Relaxed point defects in Ca2Bi10O17 (P1)

Each is one defect in a periodic cell, named by the atoms that it adds and removes. Nearby atoms may have rearranged, and its site needn't be the most stable one. Unless it was free, the lattice is the bulk crystal's, which may come from another functional.

One interstitial Al atom (AlBi30Ca6O51, charge +3), loosely relaxed in r2SCAN+rVV10:
88
Lattice="9.9387 -5.7323 0.0359 2.6746 6.1172 9.3609 0.6345 -8.1273 9.5864" pbc="T T T"
O 7.447 -4.426 0.745
O 1.748 -1.224 0.877
O 9.798 -5.014 2.402
O 5.906 -2.954 2.541
Bi 7.641 -4.293 2.869
Bi 3.643 -4.19 2.859
Bi 1.625 -1.009 2.993
Bi 5.469 -1.027 3.139
O 3.586 -1.732 3.668
O 6.451 -3.986 5.857
Bi 8.24 -2.467 5.893
Bi 2.891 0.754 6.036
Bi 5.582 -6.298 6.057
Bi 0.844 -3.252 6.179
O 8.918 -7.958 6.291
O 3.775 2.832 6.342
Bi 4.676 -2.939 6.416
O 1.365 -1.071 6.439
O 6.421 -1.476 6.474
Bi 1.922 4.14 6.538
O 9.274 -10.68 6.728
Bi 2.122 -6.541 6.668
Bi 6.752 0.804 6.665
Bi 7.356 -9.377 6.791
Bi 9.516 -5.684 6.776
O 4.039 -5.097 7.053
O 11.141 -4.167 7.172
O 4.213 0.094 7.422
O 6.458 -7.355 7.623
O 8.335 -2.623 8.024
O 1.431 -3.5 8.216
Al 6.758 -1.815 8.398
O 5.194 -2.7 8.473
O 2.445 3.957 8.54
O 6.763 -0.025 8.595
O 1.986 -6.779 8.705
O 7.828 -9.593 8.791
O 9.208 -5.916 8.812
Bi 4.495 3.036 9.073
Bi 9.971 -10.446 9.418
Ca 3.509 -4.171 9.408
Ca 10.898 -3.341 9.409
Ca 7.605 -7.536 9.616
Ca 4.512 -0.431 9.603
Ca 12.318 0.317 9.557
Ca 6.255 -10.971 9.702
Bi 9.022 -0.199 9.713
Bi 3.977 -7.724 9.785
Bi 11.169 -6.883 9.852
Bi 7.385 -4.343 9.935
O 7.094 -2.023 10.191
O 2.577 0.909 10.238
O 5.084 -5.698 10.27
O 6.335 2.489 10.254
O 9.701 -8.495 10.464
O 3.158 -2.138 10.621
O 5.804 -8.718 10.705
O 10.671 -1.296 10.704
O 1.796 -4.808 10.753
O 9.247 -3.863 10.828
O 7.737 -6.192 11.457
O 5.133 0.092 11.75
O 8.179 0.163 11.681
O 3.401 -7.298 11.897
O 10.659 -6.36 11.935
O 6.702 -3.921 12.061
Bi 5.541 -5.763 12.32
Bi 6.889 -1.563 12.272
Bi 2.974 0.94 12.315
O 4.139 2.737 12.258
O 9.381 -10.556 12.632
Bi 9.544 -8.273 12.624
Bi 1.726 -5.653 12.605
Bi 9.11 -4.766 12.67
Bi 3.42 -2.395 12.725
O 3.892 -4.417 12.77
Bi 10.674 -1.541 12.816
O 11.143 -3.573 12.857
O 8.763 -2.274 13.309
O 11.456 -8.799 13.389
O 9.166 -8.316 15.378
Bi 5.991 -3.774 15.446
O 4.17 -2.61 15.541
O 6.532 -1.552 15.471
Bi 10.763 -6.61 15.71
O 9.109 -5.965 16.898
O 11.687 -7.77 17.146
O 6.512 -3.9 17.481

One interstitial Al atom (AlBi30Ca6O51, charge +1), loosely relaxed in r2SCAN+rVV10:
88
Lattice="9.9387 -5.7323 0.0359 2.6746 6.1172 9.3609 0.6345 -8.1273 9.5864" pbc="T T T"
O 7.122 -4.145 0.825
O 1.728 -1.219 0.895
O 9.781 -5.128 2.373
Bi 7.428 -4.391 2.887
Bi 3.603 -4.216 3.018
Bi 1.536 -0.913 3.016
O 8.59 -2.556 3.106
Bi 5.471 -1.078 3.205
O 5.709 -3.187 3.455
O 3.508 -1.586 3.835
Bi 3.633 0.777 5.174
O 9.182 -7.915 6.072
Bi 5.59 -6.105 6.067
O 8.695 -0.157 6.113
Bi 8.237 -2.4 6.183
O 6.395 -1.322 6.194
Bi 1.022 -3.287 6.306
O 3.997 2.706 6.305
O 6.568 -4.035 6.474
Bi 4.771 -2.797 6.504
Bi 6.852 0.922 6.533
Bi 7.52 -9.334 6.593
Bi 2.136 3.876 6.611
Bi 2.213 -6.685 6.781
Bi 9.377 -5.84 6.97
O 3.912 -5.105 7.056
O 1.393 -1.105 7.217
O 3.946 -0.056 7.193
O 6.929 -7.008 7.37
O 11.124 -4.193 7.421
Al 2.352 0.311 7.823
O 8.592 -2.486 8.257
O 1.243 -3.672 8.359
O 7.819 -9.489 8.616
O 4.903 -2.766 8.561
O 6.654 0.765 8.586
O 2.547 3.803 8.633
O 2.006 -6.77 8.832
O 9.225 -6.213 8.976
Ca 6.1 -10.912 9.358
Ca 3.37 -4.342 9.405
Ca 4.92 -0.697 9.417
Bi 4.643 2.911 9.391
Bi 7.059 -3.694 9.469
Ca 10.664 -3.195 9.482
Ca 12.265 0.201 9.528
Bi 9.74 -10.62 9.564
Bi 8.579 -0.133 9.62
O 2.596 0.487 9.626
Ca 7.422 -7.444 9.669
Bi 3.951 -7.845 9.815
Bi 11.011 -7.337 9.899
O 5.113 -5.807 10.099
O 6.986 -1.665 10.257
O 9.35 -8.717 10.613
O 8.888 -3.958 10.563
O 10.435 -1.076 10.574
O 6.495 2.839 10.586
O 5.803 -8.862 10.699
O 1.586 -4.783 10.813
O 3.204 -2.284 10.751
O 5.098 0.111 11.569
O 7.934 0.343 11.707
O 7.674 -6.497 11.808
O 6.463 -3.749 11.844
O 3.976 2.651 11.831
O 3.373 -7.318 11.898
O 10.499 -6.496 11.941
O 11.095 -3.619 11.924
Bi 2.95 0.788 11.868
Bi 5.545 -5.671 12.169
Bi 9.013 -4.851 12.385
Bi 6.857 -1.539 12.38
Bi 10.78 -1.645 12.564
Bi 11.469 -11.379 12.715
Bi 9.36 -8.35 12.738
Bi 3.346 -2.506 12.816
O 3.728 -4.531 12.887
O 8.828 -2.177 13.138
O 11.336 -8.885 13.427
Bi 10.927 -6.705 15.57
Bi 6.226 -3.827 15.602
O 12.045 -4.459 15.737
O 4.387 -2.78 15.745
O 6.743 -1.637 15.91
O 9.29 -5.667 16.497
O 11.897 -7.701 17.076
O 6.69 -4.107 17.635

One interstitial Al atom (AlBi30Ca6O51, charge +2, atomic moments summing to 0.8 μB), loosely relaxed in r2SCAN+rVV10:
88
Lattice="9.9387 -5.7323 0.0359 2.6746 6.1172 9.3609 0.6345 -8.1273 9.5864" pbc="T T T"
O 7.153 -4.16 0.814
O 1.713 -1.232 0.883
O 9.761 -5.136 2.387
Bi 7.448 -4.395 2.878
Bi 3.598 -4.246 2.998
Bi 1.53 -0.962 2.985
O 8.602 -2.565 3.139
Bi 5.445 -1.091 3.2
O 5.715 -3.159 3.385
O 3.496 -1.513 3.908
Bi 3.567 0.893 5.249
O 9.181 -7.929 6.064
Bi 5.602 -6.1 6.06
O 8.72 -0.159 6.107
Bi 8.232 -2.402 6.176
O 6.392 -1.316 6.19
Bi 1.027 -3.293 6.311
O 3.989 2.753 6.309
O 6.573 -4.035 6.456
Bi 4.771 -2.808 6.504
Bi 6.9 0.924 6.531
Bi 7.516 -9.325 6.596
Bi 2.113 3.97 6.623
Bi 2.233 -6.668 6.799
Bi 9.345 -5.869 6.964
O 3.94 -5.105 7.072
O 1.39 -1.113 7.199
O 3.919 -0.014 7.176
O 6.958 -6.993 7.361
O 11.158 -4.194 7.354
Al 2.324 0.294 7.849
O 8.59 -2.489 8.257
O 1.253 -3.683 8.36
O 7.809 -9.492 8.619
O 4.905 -2.764 8.558
O 6.662 0.773 8.575
O 2.535 3.822 8.632
O 2.04 -6.789 8.85
O 9.232 -6.212 8.977
Ca 6.099 -10.932 9.369
Ca 3.376 -4.344 9.431
Ca 4.927 -0.699 9.415
Bi 4.635 2.905 9.366
Bi 9.722 -10.619 9.548
Bi 7.067 -3.702 9.464
Ca 10.663 -3.207 9.458
Ca 12.255 0.218 9.536
Bi 8.58 -0.155 9.618
O 2.571 0.491 9.633
Ca 7.425 -7.449 9.675
Bi 3.95 -7.846 9.828
Bi 11.004 -7.353 9.907
O 5.117 -5.826 10.147
O 6.982 -1.678 10.263
O 9.339 -8.727 10.618
O 8.89 -3.953 10.563
O 10.428 -1.089 10.567
O 6.469 2.845 10.583
O 5.821 -8.9 10.709
O 3.205 -2.278 10.746
O 1.566 -4.796 10.816
O 5.093 0.117 11.559
O 7.926 0.337 11.705
O 7.668 -6.494 11.807
O 3.974 2.657 11.833
O 3.348 -7.342 11.908
O 10.498 -6.505 11.943
O 6.471 -3.775 11.862
O 11.092 -3.625 11.92
Bi 2.938 0.789 11.871
Bi 5.565 -5.682 12.197
Bi 9.015 -4.849 12.384
Bi 6.859 -1.551 12.384
Bi 10.773 -1.651 12.558
Bi 11.469 -11.392 12.71
Bi 9.369 -8.359 12.744
O 3.723 -4.555 12.839
Bi 3.359 -2.521 12.805
O 8.823 -2.186 13.14
O 11.344 -8.894 13.416
Bi 10.943 -6.678 15.555
Bi 6.248 -3.792 15.609
O 4.402 -2.754 15.736
O 12.034 -4.465 15.758
O 6.762 -1.628 15.925
O 9.289 -5.681 16.498
O 11.924 -7.682 17.058
O 6.686 -4.099 17.639

One interstitial C atom (Bi30CCa6O51, charge +2), loosely relaxed in r2SCAN+rVV10:
88
Lattice="9.9387 -5.7323 0.0359 2.6746 6.1172 9.3609 0.6345 -8.1273 9.5864" pbc="T T T"
Ca 9.678 -5.654 0.14
O 7.416 -4.139 0.777
O 1.75 -1.114 0.954
O 9.856 -5.084 2.447
Bi 7.576 -4.309 2.838
Bi 3.721 -4.311 2.973
Bi 1.086 -1.189 2.956
O 3.042 0.201 3.036
Bi 6.015 -0.992 3.147
O 5.78 -3.069 3.179
O 8.731 -2.477 3.167
C 3.753 -0.737 3.556
O 3.205 -1.778 4.006
O 1.234 -1.003 6.049
Bi 0.711 -3.216 6.055
O 6.31 -1.298 6.088
O 8.784 -7.886 6.233
Bi 8.17 -2.369 6.154
O 8.709 -0.163 6.203
Bi 2.899 0.602 6.222
Bi 5.585 -6.178 6.294
O 3.906 2.783 6.453
Bi 9.436 -5.618 6.641
Bi 6.901 0.901 6.599
Bi 2.083 4.139 6.618
Bi 7.247 -9.422 6.708
Bi 2.168 -6.608 6.655
O 6.618 -3.987 6.663
Bi 4.721 -2.752 6.745
O 3.927 -5.151 7.111
O 11.152 -4.222 7.211
O 3.743 -0.628 7.646
O 6.011 -7.469 7.9
O 1.307 -3.46 8.058
O 8.667 -2.432 8.261
O 9.163 -5.948 8.639
O 6.71 0.577 8.605
O 2.486 4.022 8.638
O 7.77 -9.471 8.698
O 2.315 -7.031 8.65
O 5.126 -2.89 8.771
Bi 9.784 -10.365 9.298
Bi 7.26 -3.762 9.413
Ca 10.822 -3.238 9.392
Bi 4.539 2.999 9.439
Ca 6.226 -11.015 9.545
Bi 4.299 -7.97 9.478
Bi 11.326 -6.799 9.622
Ca 3.498 -4.398 9.586
Ca 4.948 -0.724 9.555
Ca 7.609 -7.364 9.657
Bi 8.631 -0.339 9.653
O 2.502 0.889 10.064
O 5.294 -5.96 10.206
O 7.088 -1.77 10.343
O 9.662 -8.492 10.419
O 6.45 2.739 10.521
O 1.562 -5.044 10.643
O 3.097 -2.107 10.566
O 6.05 -8.909 10.723
O 9.115 -3.888 10.653
O 10.477 -1.201 10.694
O 10.724 -6.31 11.74
O 5.092 0.111 11.709
O 3.943 2.731 11.705
O 7.987 0.268 11.821
O 7.787 -6.55 11.852
O 3.849 -4.465 12.087
O 6.741 -3.94 12.105
Bi 2.883 0.904 12.129
Bi 5.646 -5.76 12.258
Bi 9.672 -8.075 12.502
Bi 8.977 -4.69 12.504
Bi 6.804 -1.604 12.483
Bi 3.519 -2.483 12.593
Bi 11.485 -11.241 12.659
O 11.131 -3.498 12.738
Bi 10.55 -1.499 12.784
O 11.581 -8.901 13.272
O 8.689 -2.291 13.296
O 6.586 -1.517 15.279
Bi 10.897 -6.583 15.536
O 4.343 -2.723 15.503
Bi 6.138 -3.868 15.592
O 11.792 -4.494 15.882
O 9.25 -5.697 16.608
O 12.081 -7.494 16.951
O 6.71 -3.897 17.645

One interstitial C atom (Bi30CCa6O51, charge +4), loosely relaxed in r2SCAN+rVV10:
88
Lattice="9.9387 -5.7323 0.0359 2.6746 6.1172 9.3609 0.6345 -8.1273 9.5864" pbc="T T T"
O 7.13 -4.484 0.642
O 1.577 -1.087 0.628
O 3.043 -2.899 1.803
O 9.584 -5.116 2.276
O 5.621 -3.067 2.564
Bi 7.435 -4.382 2.738
Bi 1.679 -1.408 2.829
Bi 5.576 -1.069 3.149
Bi 3.629 -4.342 3.197
O 1.465 -3.628 4.229
O 3.647 -1.295 4.156
O 1.136 -0.535 5.238
Bi 2.923 0.535 5.154
O 8.713 -7.756 5.703
O 6.314 -3.838 5.974
Bi 8.038 -2.294 6.125
Bi 5.612 -6.004 6.225
Bi 10.696 -8.625 6.406
O 6.234 -1.161 6.374
O 8.654 -0.12 6.49
Bi 9.084 -5.812 6.572
Bi 4.575 -2.724 6.578
Bi 7.379 -9.606 6.682
Bi 6.805 1.034 6.707
Bi 2.212 -6.558 6.825
O 4.138 -7.598 7.021
O 3.95 -4.962 7.072
O 3.522 -0.148 7.327
O 1.754 1.244 7.364
O 7.066 -6.113 7.738
O 9.824 -7.022 8.035
C 2.671 0.606 7.98
O 8.551 -2.847 8.084
O 1.419 -3.547 8.545
O 2.451 3.8 8.517
O 5.044 -2.777 8.59
O 7.737 -9.463 8.692
O 6.543 0.994 8.769
O 1.917 -6.609 8.858
Bi 4.544 3.035 9.068
O 2.794 0.683 9.271
Bi 7.017 -3.87 9.377
Ca 10.724 -3.323 9.414
Ca 12.102 0.226 9.444
Ca 3.454 -4.332 9.472
Bi 8.544 -0.229 9.614
Ca 6.105 -10.902 9.658
Bi 9.976 -10.545 9.674
Ca 7.665 -7.387 9.665
Ca 4.909 -0.715 9.666
Bi 3.891 -7.814 9.8
Bi 11.261 -7.261 9.896
O 9.05 -4.749 10.183
O 5.162 -5.721 10.294
O 6.96 -1.866 10.361
O 10.338 -1.247 10.448
O 9.598 -8.558 10.573
O 3.272 -2.299 10.74
O 5.785 -8.704 10.75
O 1.749 -4.799 10.969
O 7.82 0.251 11.67
O 4.781 0.409 11.734
O 11.617 -3.494 11.75
O 7.786 -6.735 11.992
O 10.725 -6.612 12.04
O 6.848 -4.03 12.079
O 3.197 -7.45 12.168
Bi 9.043 -4.984 12.248
O 9.214 -10.68 12.299
Bi 5.569 -5.756 12.333
Bi 7.042 -1.768 12.458
Bi 10.907 -1.593 12.485
Bi 11.42 -11.647 12.7
Bi 9.505 -8.366 12.703
Bi 3.377 -2.55 12.847
Bi 2.958 0.916 12.849
O 8.997 -2.382 12.934
O 3.855 -4.564 13.003
O 11.426 -8.836 13.711
Bi 10.846 -6.827 15.502
O 11.987 -4.317 15.64
O 4.59 -2.641 15.571
Bi 6.477 -3.641 15.75
Bi 3.021 -4.087 16.026
O 5.018 -5.197 16.262
O 9.307 -5.607 16.57
O 12.172 -7.735 16.787
O 6.882 -3.888 17.836

One interstitial C atom (Bi30CCa6O51), loosely relaxed in r2SCAN+rVV10:
88
Lattice="9.9387 -5.7323 0.0359 2.6746 6.1172 9.3609 0.6345 -8.1273 9.5864" pbc="T T T"
O 7.192 -4.28 0.688
O 1.686 -1.194 0.8
O 9.739 -5.01 2.243
Bi 7.504 -4.298 2.762
Bi 1.566 -1.001 2.922
Bi 3.618 -4.176 2.992
O 5.816 -2.972 3.175
Bi 5.375 -0.928 3.223
O 3.464 -1.66 3.77
Bi 0.729 -3.399 6.009
O 8.835 -8.002 6.089
Bi 5.58 -6.01 6.057
Bi 8.249 -2.406 6.053
O 6.413 -1.317 6.101
O 1.14 -1.235 6.081
Bi 2.746 0.235 6.051
O 8.861 -0.233 6.295
Bi 7.013 0.892 6.549
O 6.732 -4.01 6.632
Bi 4.76 -2.724 6.587
Bi 7.216 -9.243 6.709
Bi 9.359 -5.756 6.667
O 4.382 1.832 6.815
O 3.9 -5.091 7.042
O 11.124 -4.466 7.132
O 6.398 -7.231 7.538
O 3.678 -0.913 7.522
O 1.265 -3.583 8.056
O 8.735 -2.615 8.118
O 2.457 3.885 8.37
O 5.186 -2.883 8.61
O 6.701 0.636 8.569
O 7.75 -9.405 8.7
O 2.139 -6.857 8.711
O 9.171 -6.006 8.691
Bi 7.237 -3.771 9.244
Ca 3.434 -4.306 9.261
Ca 10.785 -3.331 9.281
Bi 9.785 -10.376 9.38
Bi 4.646 2.935 9.361
Ca 6.156 -10.91 9.47
Ca 4.943 -0.757 9.466
Ca 12.271 0.275 9.466
Bi 4.017 -7.797 9.746
Ca 7.482 -7.321 9.676
Bi 11.277 -6.853 9.705
Bi 8.633 -0.239 9.661
O 5.172 -5.754 10.108
O 2.469 0.841 10.061
O 7.045 -1.823 10.285
O 9.586 -8.468 10.41
O 3.18 -2.134 10.505
O 6.462 2.826 10.527
O 1.702 -4.78 10.629
O 10.551 -1.23 10.552
O 5.874 -8.829 10.733
O 9.022 -3.865 10.656
O 5.12 0.237 11.534
O 8.024 0.351 11.686
O 3.383 -7.339 11.804
O 7.581 -6.401 11.832
O 10.646 -6.403 11.778
O 4.063 2.768 11.943
Bi 2.968 0.844 12.109
Bi 5.434 -5.607 12.22
O 9.353 -10.598 12.433
Bi 6.893 -1.523 12.434
Bi 9.61 -8.242 12.515
Bi 1.549 -5.661 12.47
Bi 8.918 -4.735 12.484
Bi 3.585 -2.744 12.51
Bi 10.776 -1.543 12.645
O 6.705 -3.84 12.669
O 11.147 -3.577 12.655
O 11.528 -8.956 13.228
O 8.836 -2.049 13.298
O 3.888 -5.374 14.734
O 6.568 -1.354 15.172
Bi 10.89 -6.442 15.453
C 4.942 -5.427 15.491
Bi 6.516 -3.665 15.538
O 4.507 -2.77 15.712
O 11.779 -4.521 15.956
Bi 4.774 -0.511 16.01
Bi 2.562 -3.681 16.056
O 9.267 -5.702 16.594
O 12.154 -7.368 16.848
O 6.721 -4.075 17.66

One interstitial C atom (Bi30CCa6O51, charge -2), loosely relaxed in r2SCAN+rVV10:
88
Lattice="9.9387 -5.7323 0.0359 2.6746 6.1172 9.3609 0.6345 -8.1273 9.5864" pbc="T T T"
O 7.091 -4.384 0.742
O 1.706 -1.234 0.745
O 9.723 -5.087 2.104
Bi 7.565 -4.316 2.801
Bi 1.468 -0.986 2.848
Bi 3.526 -4.163 3.014
O 3.439 -1.873 3.238
Bi 5.384 -1.081 3.194
O 5.798 -3.122 3.306
Bi 3.102 0.603 5.301
O 9.054 -7.928 6.121
Bi 5.55 -6.09 6.11
Bi 0.838 -3.405 6.116
O 6.639 -1.169 6.21
Bi 6.038 0.933 6.256
O 6.864 -4.084 6.42
Bi 8.724 -2.13 6.416
Bi 2.33 3.354 6.366
Bi 5.131 -2.808 6.488
Bi 7.42 -9.463 6.598
Bi 8.966 -5.737 6.838
O 4.157 -7.572 6.946
O 10.343 -3.637 6.935
O 1.254 -1.062 6.948
O 4.07 -4.852 6.989
C 2.483 -0.682 7.003
O 9.608 -0.336 7.329
O 6.971 -6.731 7.506
O 3.245 -1.109 7.897
O 1.23 -3.827 8.136
O 5.765 0.772 8.28
O 2.453 3.612 8.432
O 8.411 -2.421 8.471
O 7.914 -9.421 8.602
O 5.205 -2.798 8.561
O 2.189 -6.823 8.894
O 9.281 -5.807 8.885
Bi 4.744 2.795 9.101
Ca 3.436 -4.282 9.255
Ca 12.203 0.061 9.33
Ca 10.63 -3.407 9.351
Ca 6.222 -10.906 9.456
Bi 7.075 -3.77 9.525
Bi 9.79 -10.53 9.624
Bi 8.519 -0.241 9.643
Bi 3.951 -7.86 9.734
Ca 7.563 -7.386 9.669
Ca 4.771 -0.8 9.678
Bi 11.211 -6.971 9.87
O 2.5 0.694 10.104
O 5.14 -5.679 10.215
O 10.342 -1.198 10.328
O 6.595 2.281 10.39
O 9.523 -8.505 10.499
O 6.739 -1.856 10.508
O 6.04 -8.924 10.723
O 1.751 -4.734 10.695
O 3.172 -2.279 10.702
O 8.888 -3.735 10.794
O 3.284 -7.309 11.812
O 7.717 -6.495 11.805
O 5.047 -0.002 11.86
O 10.64 -6.499 11.959
O 8.32 -0.14 11.963
O 4.084 2.656 12.064
O 9.27 -10.603 12.183
O 11.08 -3.445 12.216
Bi 2.839 0.915 12.195
Bi 5.52 -5.794 12.276
Bi 1.622 -5.705 12.489
O 6.646 -3.974 12.454
Bi 10.393 -1.479 12.492
Bi 9.406 -8.254 12.592
Bi 8.887 -4.716 12.579
Bi 6.785 -1.592 12.583
O 3.761 -4.535 12.81
Bi 3.276 -2.514 12.807
O 11.307 -8.995 13.361
O 8.731 -2.417 13.429
O 11.865 -4.466 15.338
O 4.56 -2.662 15.581
Bi 10.91 -6.775 15.741
Bi 6.508 -3.587 15.711
Bi 4.665 -0.586 16.198
O 5.197 -5.225 16.265
O 9.479 -5.507 16.6
O 12.511 -6.686 17.072
O 6.922 -3.946 17.805

One interstitial C atom (Bi30CCa6O51, charge -1, atomic moments summing to 0.7 μB), loosely relaxed in r2SCAN+rVV10:
88
Lattice="9.9387 -5.7323 0.0359 2.6746 6.1172 9.3609 0.6345 -8.1273 9.5864" pbc="T T T"
O 7.222 -4.246 0.727
O 1.695 -1.258 0.836
O 9.751 -5.034 2.265
Bi 7.528 -4.287 2.788
Bi 1.578 -1.021 2.953
Bi 3.623 -4.189 3.07
O 5.869 -2.944 3.285
Bi 5.385 -0.911 3.264
O 3.481 -1.661 3.811
Bi 0.698 -3.383 6.024
Bi 8.196 -2.364 6.044
O 1.134 -1.212 6.026
O 8.795 -7.984 6.128
Bi 5.563 -6.056 6.079
Bi 2.781 0.234 6.084
O 6.365 -1.275 6.192
O 8.792 -0.183 6.206
Bi 9.359 -5.728 6.62
O 6.729 -3.98 6.627
Bi 4.769 -2.75 6.625
Bi 6.967 0.964 6.578
Bi 7.186 -9.288 6.71
O 4.408 1.809 6.93
O 3.931 -5.11 7.084
O 11.142 -4.503 7.171
O 6.208 -7.377 7.578
O 3.634 -0.937 7.576
O 1.274 -3.552 8.07
O 8.789 -2.597 8.074
O 2.569 3.902 8.277
O 2.165 -7.016 8.595
O 9.058 -6.025 8.611
O 5.192 -2.897 8.649
O 6.706 0.694 8.618
O 7.742 -9.425 8.705
Ca 10.875 -3.286 9.233
Ca 3.445 -4.296 9.264
Bi 7.313 -3.741 9.263
Bi 9.78 -10.377 9.38
Bi 4.714 2.863 9.399
Ca 6.176 -10.927 9.529
Ca 4.97 -0.758 9.455
Ca 12.319 0.237 9.458
Bi 8.667 -0.208 9.628
Ca 7.464 -7.344 9.656
Bi 11.294 -6.826 9.687
Bi 4.028 -7.825 9.764
O 5.124 -5.795 10.125
O 2.498 0.865 10.095
O 7.122 -1.763 10.198
O 9.615 -8.465 10.391
O 3.128 -2.144 10.458
O 10.597 -1.245 10.528
O 1.739 -4.887 10.587
O 9.141 -3.89 10.589
O 6.49 2.843 10.631
O 5.895 -8.839 10.77
O 5.134 0.258 11.529
O 8.08 0.344 11.682
O 3.386 -7.357 11.823
O 7.588 -6.416 11.793
O 10.659 -6.406 11.773
O 4.108 2.735 12.118
Bi 5.438 -5.577 12.219
Bi 2.968 0.833 12.153
O 6.742 -3.823 12.262
O 9.395 -10.598 12.361
Bi 8.888 -4.716 12.44
Bi 6.882 -1.522 12.389
Bi 9.617 -8.222 12.497
Bi 1.562 -5.675 12.458
Bi 3.581 -2.675 12.508
Bi 10.757 -1.546 12.634
O 11.177 -3.569 12.712
O 11.539 -8.951 13.191
O 8.815 -2.104 13.243
O 3.878 -5.35 14.889
O 6.482 -1.161 14.868
O 4.238 -2.605 15.326
Bi 10.863 -6.461 15.495
C 4.911 -5.363 15.658
Bi 6.409 -3.638 15.692
Bi 4.742 -0.476 15.922
Bi 12.422 -9.395 16.041
O 11.787 -4.524 15.99
O 9.282 -5.719 16.67
O 11.994 -7.413 16.968
O 6.831 -4.244 17.746

One interstitial C atom (Bi30CCa6O51, charge +1, atomic moments summing to 0.7 μB), loosely relaxed in r2SCAN+rVV10:
88
Lattice="9.9387 -5.7323 0.0359 2.6746 6.1172 9.3609 0.6345 -8.1273 9.5864" pbc="T T T"
O 7.189 -4.274 0.689
O 1.695 -1.197 0.805
O 9.736 -5.015 2.242
Bi 7.512 -4.294 2.756
Bi 1.553 -1.03 2.928
Bi 3.612 -4.193 2.994
O 5.81 -2.998 3.186
Bi 5.35 -0.98 3.242
O 3.44 -1.712 3.765
Bi 0.728 -3.395 6.03
Bi 2.749 0.243 6.046
O 8.832 -8.001 6.095
Bi 5.596 -6.022 6.082
Bi 8.227 -2.397 6.061
O 6.389 -1.314 6.099
O 1.145 -1.224 6.072
O 8.831 -0.225 6.266
Bi 6.993 0.894 6.544
Bi 4.749 -2.717 6.6
Bi 7.222 -9.26 6.729
Bi 2.12 -6.609 6.66
Bi 9.361 -5.752 6.656
O 6.713 -4.007 6.662
O 4.363 1.877 6.782
O 3.918 -5.101 7.057
O 11.127 -4.465 7.126
O 3.675 -0.895 7.523
O 6.379 -7.259 7.574
O 1.281 -3.568 8.076
O 8.729 -2.595 8.115
O 2.486 3.894 8.359
O 5.165 -2.874 8.628
O 6.69 0.645 8.565
O 7.783 -9.44 8.722
O 2.132 -6.838 8.723
O 9.178 -6.037 8.674
Ca 3.427 -4.313 9.247
Bi 7.221 -3.758 9.231
Ca 10.8 -3.31 9.259
Bi 4.646 2.945 9.318
Bi 9.816 -10.376 9.418
Ca 6.148 -10.914 9.476
Ca 4.941 -0.737 9.46
Ca 12.268 0.271 9.46
Bi 8.633 -0.24 9.635
Ca 7.511 -7.358 9.655
Bi 11.253 -6.829 9.68
Bi 3.995 -7.788 9.781
O 2.478 0.853 10.056
O 5.162 -5.691 10.185
O 7.051 -1.811 10.266
O 9.616 -8.464 10.42
O 3.163 -2.106 10.534
O 10.556 -1.228 10.542
O 6.452 2.797 10.522
O 9.039 -3.884 10.623
O 1.768 -4.759 10.697
O 5.859 -8.822 10.753
O 5.11 0.173 11.583
O 8.034 0.32 11.688
O 7.632 -6.462 11.828
O 10.606 -6.37 11.768
O 3.363 -7.347 11.855
O 4.061 2.736 11.95
Bi 2.967 0.851 12.102
Bi 5.645 -5.742 12.239
O 9.366 -10.594 12.413
Bi 6.89 -1.524 12.408
Bi 9.591 -8.233 12.525
Bi 1.545 -5.706 12.494
Bi 9.027 -4.682 12.477
Bi 3.537 -2.683 12.512
O 6.634 -3.871 12.602
O 11.147 -3.568 12.627
Bi 10.75 -1.53 12.633
O 8.829 -2.15 13.226
O 11.534 -8.855 13.279
O 3.888 -5.34 14.681
O 6.568 -1.332 15.153
C 4.931 -5.39 15.442
Bi 10.871 -6.45 15.459
Bi 6.514 -3.638 15.515
O 4.488 -2.738 15.666
O 11.79 -4.524 15.973
Bi 2.558 -3.681 16.046
O 9.254 -5.709 16.611
O 12.122 -7.393 16.863
O 6.706 -4.029 17.648
